Relaxed structures from a DFT study of interstitial H at the 1/2⟨110⟩ edge dislocation in Cu (Fm-3m)

They can include metastable forms and reference structures, such as a clean host or a free molecule. Learned potentials proposed many of the starting structures, and made any amorphous part.

The defect in the perfect supercell (Cu288H), relaxed in PBEsol with the first 44 atoms held:
289
Lattice="20.1574 0 0 10.0787 18.5157 0 0 0 8.7284" pbc="T T T"
Cu 7.559 6.172 0
Cu 10.079 6.172 0
Cu 17.638 12.344 0
Cu 20.157 12.344 0
Cu 8.819 2.057 0.727
Cu 6.299 8.229 0.727
Cu 8.819 8.229 0.727
Cu 11.339 8.229 0.727
Cu 18.898 14.401 0.727
Cu 8.819 0 2.182
Cu 8.819 6.172 2.182
Cu 16.378 12.344 2.182
Cu 18.898 12.344 2.182
Cu 21.417 12.344 2.182
Cu 7.559 8.229 2.91
Cu 10.079 8.229 2.91
Cu 17.638 14.401 2.91
Cu 20.157 14.401 2.91
Cu 8.819 4.115 3.637
Cu 13.858 10.287 3.637
Cu 23.937 10.287 3.637
Cu 18.898 16.458 3.637
Cu 7.559 6.172 4.364
Cu 10.079 6.172 4.364
Cu 17.638 12.344 4.364
Cu 20.157 12.344 4.364
Cu 8.819 2.057 5.092
Cu 6.299 8.229 5.092
Cu 8.819 8.229 5.092
Cu 11.339 8.229 5.092
Cu 18.898 14.401 5.092
Cu 8.819 0 6.546
Cu 8.819 6.172 6.546
Cu 16.378 12.344 6.546
Cu 18.898 12.344 6.546
Cu 21.417 12.344 6.546
Cu 7.559 8.229 7.274
Cu 10.079 8.229 7.274
Cu 17.638 14.401 7.274
Cu 20.157 14.401 7.274
Cu 8.819 4.115 8.001
Cu 13.858 10.287 8.001
Cu 23.937 10.287 8.001
Cu 18.898 16.458 8.001
Cu 2.528 0.001 -0.001
Cu 7.56 0 0
Cu 10.078 0 -0.001
Cu 15.11 0.001 0.001
Cu 5.04 6.173 0
Cu 12.598 6.172 0.001
Cu 15.117 6.174 0
Cu 7.558 12.34 0.002
Cu 10.079 12.34 0.002
Cu 12.598 12.343 0.001
Cu 15.118 12.344 0
Cu 22.677 12.345 0
Cu 25.196 12.343 0
Cu 10.109 18.491 0.016
Cu 27.687 18.492 0.017
Cu 1.279 2.064 0.732
Cu 3.788 2.059 0.729
Cu 6.303 2.058 0.728
Cu 11.335 2.058 0.728
Cu 13.85 2.059 0.729
Cu 16.361 2.064 0.734
Cu 13.858 8.23 0.727
Cu 16.377 8.233 0.727
Cu 18.897 8.234 0.726
Cu 21.418 8.233 0.727
Cu 23.937 8.23 0.727
Cu 8.819 14.393 0.731
Cu 11.339 14.398 0.729
Cu 13.858 14.401 0.727
Cu 16.378 14.401 0.727
Cu 21.417 14.401 0.727
Cu 23.937 14.401 0.727
Cu 26.456 14.398 0.729
Cu 18.899 2.082 0.755
Cu 2.526 4.119 1.456
Cu 5.043 4.116 1.456
Cu 7.56 4.115 1.455
Cu 10.077 4.115 1.456
Cu 12.595 4.116 1.456
Cu 15.112 4.12 1.457
Cu 17.633 4.122 1.451
Cu 20.163 4.122 1.45
Cu 7.559 10.285 1.456
Cu 10.079 10.285 1.456
Cu 12.598 10.286 1.455
Cu 15.117 10.288 1.455
Cu 17.637 10.288 1.454
Cu 20.157 10.288 1.454
Cu 22.677 10.288 1.455
Cu 25.196 10.286 1.455
Cu 10.078 16.453 1.461
Cu 12.599 16.458 1.454
Cu 15.12 16.458 1.453
Cu 17.639 16.458 1.454
Cu 20.157 16.458 1.454
Cu 22.676 16.458 1.454
Cu 25.195 16.458 1.456
Cu 27.717 16.453 1.461
Cu 1.265 0.001 2.186
Cu 3.785 0 2.181
Cu 6.302 0 2.181
Cu 11.337 0 2.181
Cu 13.854 0.001 2.182
Cu 16.374 0.001 2.187
Cu 3.782 6.174 2.183
Cu 6.3 6.173 2.182
Cu 11.337 6.173 2.183
Cu 13.856 6.174 2.183
Cu 16.377 6.175 2.181
Cu 18.898 6.177 2.179
Cu 21.419 6.175 2.181
Cu 8.819 12.341 2.185
Cu 11.338 12.342 2.183
Cu 13.858 12.344 2.182
Cu 23.937 12.344 2.182
Cu 26.457 12.343 2.183
Cu 28.977 18.51 2.198
Cu 2.528 2.059 2.912
Cu 5.044 2.058 2.91
Cu 7.561 2.058 2.91
Cu 10.078 2.058 2.91
Cu 12.594 2.058 2.91
Cu 15.111 2.059 2.913
Cu 17.633 2.058 2.906
Cu 20.164 2.058 2.906
Cu 5.04 8.23 2.91
Cu 12.598 8.23 2.91
Cu 15.118 8.23 2.909
Cu 17.638 8.231 2.908
Cu 20.157 8.231 2.908
Cu 22.678 8.23 2.909
Cu 10.079 14.399 2.913
Cu 12.599 14.4 2.909
Cu 15.119 14.4 2.908
Cu 22.676 14.401 2.909
Cu 25.196 14.401 2.909
Cu 27.716 14.399 2.913
Cu 3.783 4.116 3.638
Cu 6.301 4.115 3.638
Cu 11.338 4.115 3.638
Cu 13.856 4.116 3.639
Cu 16.376 4.116 3.634
Cu 18.898 4.119 3.628
Cu 21.42 4.116 3.634
Cu 6.299 10.286 3.638
Cu 8.819 10.285 3.638
Cu 11.338 10.286 3.638
Cu 16.378 10.287 3.636
Cu 18.898 10.288 3.635
Cu 21.417 10.287 3.636
Cu 11.341 16.457 3.639
Cu 13.862 16.457 3.635
Cu 16.38 16.458 3.635
Cu 21.416 16.458 3.636
Cu 23.934 16.458 3.635
Cu 26.455 16.457 3.639
Cu 28.977 16.454 3.645
Cu 0.007 -0.001 4.367
Cu 2.528 -0.002 4.36
Cu 5.045 -0.001 4.363
Cu 7.561 0 4.363
Cu 10.078 0 4.364
Cu 12.595 -0.001 4.364
Cu 15.111 -0.002 4.361
Cu 17.633 -0.001 4.367
Cu 5.04 6.173 4.365
Cu 12.598 6.173 4.365
Cu 15.118 6.173 4.364
Cu 17.638 6.173 4.36
Cu 20.158 6.174 4.361
Cu 22.678 6.173 4.364
Cu 7.559 12.342 4.365
Cu 10.079 12.342 4.366
Cu 12.599 12.343 4.365
Cu 15.119 12.343 4.364
Cu 22.676 12.343 4.364
Cu 25.196 12.343 4.365
Cu 1.266 2.056 5.086
Cu 3.785 2.057 5.092
Cu 6.302 2.058 5.092
Cu 11.337 2.057 5.092
Cu 13.854 2.057 5.092
Cu 16.375 2.056 5.086
Cu 18.899 2.063 5.074
Cu 13.859 8.229 5.091
Cu 16.378 8.23 5.09
Cu 18.898 8.232 5.089
Cu 21.418 8.23 5.09
Cu 23.937 8.229 5.091
Cu 8.819 14.396 5.095
Cu 11.34 14.399 5.093
Cu 13.861 14.399 5.09
Cu 16.38 14.4 5.091
Cu 21.416 14.401 5.091
Cu 23.935 14.399 5.09
Cu 26.456 14.399 5.093
Cu 2.522 4.116 5.818
Cu 5.041 4.115 5.82
Cu 7.56 4.115 5.82
Cu 10.078 4.115 5.819
Cu 12.598 4.115 5.82
Cu 15.118 4.115 5.819
Cu 17.639 4.12 5.812
Cu 20.158 4.12 5.812
Cu 7.559 10.285 5.82
Cu 10.079 10.285 5.819
Cu 12.599 10.285 5.819
Cu 15.118 10.287 5.819
Cu 17.638 10.288 5.818
Cu 20.158 10.288 5.818
Cu 22.677 10.287 5.819
Cu 25.196 10.285 5.819
Cu 10.084 16.451 5.822
Cu 12.606 16.453 5.816
Cu 15.122 16.457 5.817
Cu 17.64 16.458 5.818
Cu 20.157 16.458 5.819
Cu 22.675 16.457 5.818
Cu 25.191 16.454 5.817
Cu 27.712 16.451 5.823
Cu 3.789 -0.002 6.544
Cu 6.303 -0.001 6.545
Cu 11.335 0 6.546
Cu 13.851 -0.002 6.545
Cu 3.78 6.172 6.546
Cu 6.3 6.172 6.547
Cu 11.339 6.172 6.547
Cu 13.859 6.172 6.546
Cu 16.378 6.175 6.544
Cu 18.898 6.18 6.542
Cu 21.418 6.175 6.544
Cu 8.819 12.339 6.548
Cu 11.34 12.34 6.547
Cu 13.859 12.343 6.546
Cu 23.937 12.344 6.546
Cu 26.456 12.34 6.547
Cu 11.358 18.509 6.539
Cu 26.44 18.51 6.541
Cu 28.976 18.491 6.518
Cu 2.529 2.056 7.273
Cu 5.043 2.058 7.274
Cu 7.56 2.058 7.274
Cu 10.078 2.058 7.274
Cu 12.595 2.058 7.274
Cu 15.111 2.057 7.274
Cu 17.609 2.081 7.256
Cu 20.188 2.081 7.256
Cu 5.039 8.229 7.273
Cu 12.599 8.229 7.274
Cu 15.118 8.23 7.273
Cu 17.638 8.233 7.272
Cu 20.158 8.233 7.272
Cu 22.677 8.23 7.273
Cu 10.081 14.392 7.275
Cu 12.6 14.399 7.274
Cu 15.119 14.4 7.273
Cu 22.676 14.4 7.273
Cu 25.196 14.399 7.274
Cu 27.715 14.392 7.275
H 18.9 1.028 8
Cu 3.783 4.116 8.001
Cu 6.301 4.115 8.002
Cu 11.337 4.115 8.002
Cu 13.856 4.116 8.002
Cu 16.375 4.121 8.002
Cu 18.898 4.133 7.997
Cu 21.422 4.121 8.001
Cu 6.299 10.285 8.002
Cu 8.819 10.284 8.002
Cu 11.339 10.285 8.002
Cu 16.378 10.288 8
Cu 18.898 10.289 8
Cu 21.418 10.288 8.001
Cu 28.977 16.439 8.004
Cu 11.343 16.452 8
Cu 13.862 16.457 7.999
Cu 16.38 16.458 8
Cu 21.416 16.458 8.001
Cu 23.934 16.457 8.001
Cu 26.453 16.452 8.001
Cu 5.044 0 8.727
Cu 12.595 0 8.728
Cu 17.636 6.181 8.726
Cu 20.159 6.181 8.727
Cu 22.678 6.174 8.728

The defect in the perfect supercell (Cu288H), relaxed in PBEsol with the first 48 atoms held:
289
Lattice="20.1574 0 0 10.0787 18.5157 0 0 0 8.7284" pbc="T T T"
Cu 7.559 6.172 0
Cu 10.079 6.172 0
Cu 17.638 12.344 0
Cu 20.157 12.344 0
Cu 8.819 2.057 0.727
Cu 6.299 8.229 0.727
Cu 11.339 8.229 0.727
Cu 13.858 8.229 0.727
Cu 23.937 8.229 0.727
Cu 18.898 14.401 0.727
Cu 17.638 10.287 1.455
Cu 20.157 10.287 1.455
Cu 8.819 0 2.182
Cu 6.299 6.172 2.182
Cu 8.819 6.172 2.182
Cu 11.339 6.172 2.182
Cu 18.898 12.344 2.182
Cu 5.039 8.229 2.91
Cu 12.598 8.229 2.91
Cu 8.819 4.115 3.637
Cu 16.378 10.287 3.637
Cu 18.898 10.287 3.637
Cu 21.417 10.287 3.637
Cu 18.898 16.458 3.637
Cu 7.559 6.172 4.364
Cu 10.079 6.172 4.364
Cu 17.638 12.344 4.364
Cu 20.157 12.344 4.364
Cu 8.819 2.057 5.092
Cu 6.299 8.229 5.092
Cu 11.339 8.229 5.092
Cu 13.858 8.229 5.092
Cu 23.937 8.229 5.092
Cu 18.898 14.401 5.092
Cu 17.638 10.287 5.819
Cu 20.157 10.287 5.819
Cu 8.819 0 6.546
Cu 6.299 6.172 6.546
Cu 8.819 6.172 6.546
Cu 11.339 6.172 6.546
Cu 18.898 12.344 6.546
Cu 5.039 8.229 7.274
Cu 12.598 8.229 7.274
Cu 8.819 4.115 8.001
Cu 16.378 10.287 8.001
Cu 18.898 10.287 8.001
Cu 21.417 10.287 8.001
Cu 18.898 16.458 8.001
Cu 0.079 0.033 0.037
Cu 2.545 0.003 -0.001
Cu 5.049 0.001 0
Cu 7.562 0 0
Cu 10.077 0 0
Cu 12.589 0 0
Cu 15.094 0.002 0
Cu 17.56 0.032 0.037
Cu 5.039 6.172 0
Cu 12.598 6.172 -0.001
Cu 7.558 12.333 0.003
Cu 10.08 12.333 0.003
Cu 12.598 12.343 0
Cu 15.118 12.344 0
Cu 22.677 12.344 -0.001
Cu 25.197 12.343 0
Cu 1.275 2.075 0.727
Cu 3.789 2.062 0.729
Cu 6.303 2.059 0.728
Cu 11.334 2.059 0.729
Cu 13.848 2.062 0.73
Cu 16.363 2.075 0.728
Cu 18.898 2.077 0.723
Cu 8.819 8.227 0.729
Cu 16.378 8.231 0.726
Cu 18.897 8.233 0.725
Cu 21.417 8.232 0.727
Cu 8.819 14.381 0.739
Cu 11.338 14.399 0.727
Cu 13.859 14.401 0.725
Cu 16.379 14.401 0.726
Cu 21.417 14.4 0.727
Cu 23.937 14.401 0.726
Cu 26.457 14.398 0.729
Cu 17.635 4.125 1.449
Cu 20.16 4.126 1.449
Cu 2.524 4.12 1.455
Cu 5.042 4.117 1.455
Cu 7.56 4.115 1.455
Cu 10.077 4.115 1.455
Cu 12.595 4.117 1.456
Cu 15.113 4.12 1.456
Cu 7.559 10.282 1.457
Cu 10.079 10.283 1.457
Cu 12.598 10.287 1.455
Cu 15.118 10.287 1.454
Cu 22.677 10.287 1.455
Cu 25.197 10.287 1.455
Cu 10.086 16.451 1.468
Cu 12.603 16.46 1.452
Cu 15.122 16.459 1.453
Cu 17.639 16.458 1.454
Cu 20.157 16.458 1.454
Cu 22.674 16.458 1.453
Cu 25.192 16.46 1.453
Cu 27.709 16.451 1.468
Cu 1.277 0.004 2.19
Cu 3.792 0.002 2.183
Cu 6.305 0.001 2.182
Cu 11.333 0 2.183
Cu 13.846 0.002 2.184
Cu 16.36 0.004 2.191
Cu 18.898 0.004 2.186
Cu 3.781 6.174 2.182
Cu 13.857 6.174 2.182
Cu 16.377 6.176 2.18
Cu 18.897 6.178 2.178
Cu 21.418 6.176 2.18
Cu 8.819 12.337 2.188
Cu 11.338 12.343 2.183
Cu 13.859 12.344 2.181
Cu 16.379 12.344 2.181
Cu 21.417 12.343 2.182
Cu 23.936 12.344 2.181
Cu 26.457 12.343 2.183
Cu 2.528 2.062 2.911
Cu 5.044 2.06 2.911
Cu 7.561 2.058 2.91
Cu 10.077 2.058 2.911
Cu 12.594 2.059 2.912
Cu 15.109 2.062 2.912
Cu 17.634 2.062 2.895
Cu 20.161 2.062 2.895
Cu 7.559 8.228 2.911
Cu 10.079 8.228 2.91
Cu 15.118 8.23 2.909
Cu 17.638 8.232 2.908
Cu 20.157 8.232 2.908
Cu 22.677 8.23 2.909
Cu 10.079 14.398 2.917
Cu 12.6 14.4 2.906
Cu 15.12 14.4 2.907
Cu 17.639 14.401 2.908
Cu 20.157 14.4 2.909
Cu 22.676 14.4 2.908
Cu 25.196 14.401 2.908
Cu 27.716 14.397 2.917
Cu 3.782 4.117 3.638
Cu 6.301 4.116 3.638
Cu 11.337 4.116 3.638
Cu 13.855 4.117 3.638
Cu 16.377 4.116 3.633
Cu 18.898 4.12 3.626
Cu 21.418 4.116 3.632
Cu 6.299 10.286 3.638
Cu 8.819 10.284 3.64
Cu 11.339 10.286 3.638
Cu 13.859 10.286 3.636
Cu 23.936 10.286 3.636
Cu 11.348 16.456 3.637
Cu 13.864 16.458 3.634
Cu 16.381 16.458 3.635
Cu 21.415 16.457 3.635
Cu 23.933 16.458 3.635
Cu 26.449 16.456 3.638
Cu 28.977 16.459 3.641
Cu 0.011 0.002 4.348
Cu 17.627 0.002 4.348
Cu 2.532 0 4.362
Cu 5.046 0 4.365
Cu 7.561 0 4.364
Cu 10.077 0 4.364
Cu 12.592 0 4.365
Cu 15.107 0 4.362
Cu 5.04 6.173 4.365
Cu 12.598 6.173 4.365
Cu 15.118 6.172 4.363
Cu 17.638 6.176 4.36
Cu 20.157 6.176 4.359
Cu 22.677 6.172 4.363
Cu 7.559 12.341 4.369
Cu 10.079 12.341 4.369
Cu 12.601 12.342 4.362
Cu 15.12 12.343 4.363
Cu 22.676 12.343 4.363
Cu 25.194 12.342 4.363
Cu 1.261 2.058 5.085
Cu 3.782 2.058 5.093
Cu 6.301 2.059 5.093
Cu 11.337 2.058 5.093
Cu 13.855 2.058 5.094
Cu 16.378 2.058 5.085
Cu 18.898 2.073 5.069
Cu 8.819 8.227 5.092
Cu 16.378 8.23 5.09
Cu 18.898 8.232 5.089
Cu 21.417 8.23 5.09
Cu 8.82 14.398 5.097
Cu 11.345 14.395 5.09
Cu 13.862 14.399 5.088
Cu 16.38 14.4 5.09
Cu 21.416 14.4 5.091
Cu 23.934 14.4 5.089
Cu 26.451 14.396 5.091
Cu 2.519 4.114 5.817
Cu 5.04 4.115 5.819
Cu 7.56 4.115 5.82
Cu 10.078 4.115 5.819
Cu 12.598 4.115 5.82
Cu 15.119 4.114 5.817
Cu 17.637 4.123 5.812
Cu 20.158 4.124 5.811
Cu 7.559 10.281 5.82
Cu 10.08 10.281 5.82
Cu 12.6 10.285 5.818
Cu 15.119 10.286 5.818
Cu 22.676 10.286 5.818
Cu 25.196 10.285 5.818
Cu 10.09 16.449 5.81
Cu 27.707 16.449 5.811
Cu 12.607 16.456 5.818
Cu 15.124 16.457 5.816
Cu 17.64 16.458 5.817
Cu 20.157 16.458 5.818
Cu 22.673 16.457 5.817
Cu 25.19 16.456 5.819
Cu 1.278 0.001 6.537
Cu 3.79 -0.001 6.544
Cu 6.304 0 6.546
Cu 11.334 0 6.546
Cu 13.848 -0.001 6.545
Cu 16.36 0.001 6.537
Cu 18.898 0.032 6.458
Cu 3.779 6.172 6.546
Cu 13.859 6.172 6.545
Cu 16.378 6.176 6.543
Cu 18.898 6.178 6.542
Cu 21.418 6.176 6.543
Cu 8.819 12.332 6.548
Cu 11.342 12.337 6.546
Cu 13.861 12.342 6.545
Cu 16.38 12.343 6.546
Cu 21.416 12.343 6.546
Cu 23.934 12.341 6.545
Cu 26.454 12.337 6.546
Cu 2.523 2.059 7.272
Cu 5.042 2.058 7.274
Cu 7.56 2.058 7.274
Cu 10.078 2.058 7.274
Cu 12.596 2.058 7.275
Cu 15.115 2.058 7.273
Cu 17.632 2.075 7.264
Cu 20.165 2.076 7.263
Cu 7.559 8.227 7.274
Cu 10.079 8.227 7.274
Cu 15.118 8.23 7.273
Cu 17.638 8.232 7.271
Cu 20.158 8.232 7.272
Cu 22.678 8.231 7.273
Cu 10.089 14.381 7.271
Cu 12.605 14.396 7.271
Cu 15.122 14.4 7.271
Cu 17.639 14.4 7.273
Cu 20.157 14.4 7.273
Cu 22.675 14.4 7.272
Cu 25.192 14.396 7.272
Cu 27.708 14.38 7.271
Cu 3.78 4.115 8
Cu 6.3 4.115 8.001
Cu 11.338 4.115 8.002
Cu 13.858 4.115 8.001
Cu 16.375 4.123 7.998
Cu 18.897 4.123 7.995
Cu 21.42 4.124 7.997
Cu 6.298 10.283 8.002
Cu 8.819 10.28 8.003
Cu 11.34 10.283 8.002
Cu 13.859 10.287 8.001
Cu 23.937 10.287 8.001
Cu 11.356 16.45 7.999
Cu 26.441 16.45 8
Cu 28.978 16.364 8.002
Cu 13.869 16.456 7.998
Cu 16.383 16.457 8
Cu 21.414 16.457 7.999
Cu 23.928 16.456 7.999
H 28.977 18.001 8.002
Cu 15.117 6.175 8.727
Cu 17.638 6.178 8.724
Cu 20.158 6.178 8.725
Cu 22.678 6.176 8.728
